Relaxed crystal structures

Y3IrO6 (R-3), relaxed in r2SCAN:
{"group": "R-3", "cell": {"a": 9.669, "c": 9.996}, "sites": [["Y", "18f", 0.0464, 0.267, 0.1865], ["Ir", "3a", 0, 0, 0], ["Ir", "3b", 0, 0, 0.5], ["O", "18f", 0.0305, 0.197, 0.8939], ["O", "18f", 0.0366, 0.2094, 0.4017]]}

MgIrO4 (Pnc2), relaxed in r2SCAN:
{"group": "Pnc2", "cell": {"a": 5.171, "b": 4.481, "c": 5.522}, "sites": [["Ir", "2a", 0, 0, 0.171], ["Mg", "2b", 0.5, 0, 0.8751], ["O", "4c", 0.1566, 0.255, 0.4171], ["O", "4c", 0.3106, 0.7859, 0.1579]]}

Li4IrO4 (I4/m), relaxed in r2SCAN:
{"group": "I4/m", "cell": {"a": 7.22, "c": 3.595}, "sites": [["Ir", "2a", 0, 0, 0], ["Li", "8h", 0.1702, 0.3488, 0], ["O", "8h", 0.2523, 0.0807, 0]]}

Li4IrO4 (I4/m), relaxed in r2SCANh:
{"group": "I4/m", "cell": {"a": 7.231, "c": 3.567}, "sites": [["Ir", "2a", 0, 0, 0], ["Li", "8h", 0.1692, 0.3473, 0], ["O", "8h", 0.2507, 0.0805, 0]]}

Be2IrO4 (I-42d), relaxed in r2SCAN:
{"group": "I-42d", "cell": {"a": 12.169, "c": 5.974}, "sites": [["Ir", "4b", 0, 0, 0.5], ["Ir", "8d", 0.0828, 0.25, 0.125], ["Be", "16e", 0.184, 0.1462, 0.6987], ["Be", "8d", -0.0002, 0.25, 0.625], ["O", "16e", 0.1447, 0.065, 0.4927], ["O", "8d", 0.2379, 0.25, 0.125], ["O", "8d", 0.9278, 0.25, 0.125], ["O", "16e", 0.0795, 0.2013, 0.8206]]}

IrO2 (I41/amd), relaxed in r2SCAN:
{"group": "I4_1/amd", "origin": 2, "cell": {"a": 5.482, "c": 10.978}, "sites": [["Ir", "8c", 0, 0, 0], ["O", "16g", 0.7634, 0.0134, 0.875]]}

Li3IrO3 (P42/mnm), relaxed in r2SCAN:
{"group": "P4_2/mnm", "cell": {"a": 8.558, "c": 3.81}, "sites": [["Ir", "4f", 0.101, 0.101, 0], ["Li", "4f", 0.3311, 0.3311, 0], ["Li", "8i", 0.3756, 0.8862, 0], ["O", "4g", 0.1298, 0.8702, 0], ["O", "8i", 0.3281, 0.1077, 0]]}

Li3IrO3 (Immm), relaxed in r2SCAN:
{"group": "Immm", "cell": {"a": 4.068, "b": 8.348, "c": 4.02}, "sites": [["Ir", "2a", 0, 0, 0], ["Li", "4h", 0, 0.2638, 0.5], ["Li", "2d", 0.5, 0, 0.5], ["O", "2b", 0.5, 0, 0], ["O", "4g", 0, 0.2263, 0]]}

Li6Ir2O7 (C2/m), relaxed in r2SCAN:
{"group": "I2/m", "cell": {"a": 10.501, "b": 3.652, "c": 9.534, "beta": 117.34}, "sites": [["Ir", "4i", 0.1518, 0, 0.9447], ["Li", "4i", 0.1574, 0, 0.2554], ["Li", "4i", 0.4572, 0, 0.1341], ["Li", "4i", 0.1713, 0, 0.6607], ["O", "2a", 0, 0, 0], ["O", "4i", 0.3085, 0, 0.8967], ["O", "4i", 0.2853, 0, 0.1594], ["O", "4i", 0.9774, 0, 0.277]]}

Li4IrO4 (P2/c), relaxed in r2SCAN:
{"group": "P2/c", "cell": {"a": 4.994, "b": 6.505, "c": 5.498, "beta": 94.91}, "sites": [["Ir", "2e", 0, 0.1095, 0.25], ["Li", "4g", 0.6264, 0.1521, 0.5721], ["Li", "4g", 0.7999, 0.5827, 0.5479], ["O", "4g", 0.2338, 0.1012, 0.5803], ["O", "4g", 0.2055, 0.6641, 0.6147]]}

Li4IrO4 (C2/m), relaxed in r2SCAN:
{"group": "C2/m", "cell": {"a": 4.869, "b": 8.885, "c": 4.791, "beta": 102.34}, "sites": [["Li", "4g", 0, 0.3107, 0], ["Li", "4h", 0, 0.2419, 0.5], ["Ir", "2a", 0, 0, 0], ["O", "8j", 0.2081, 0.1531, 0.2318]]}
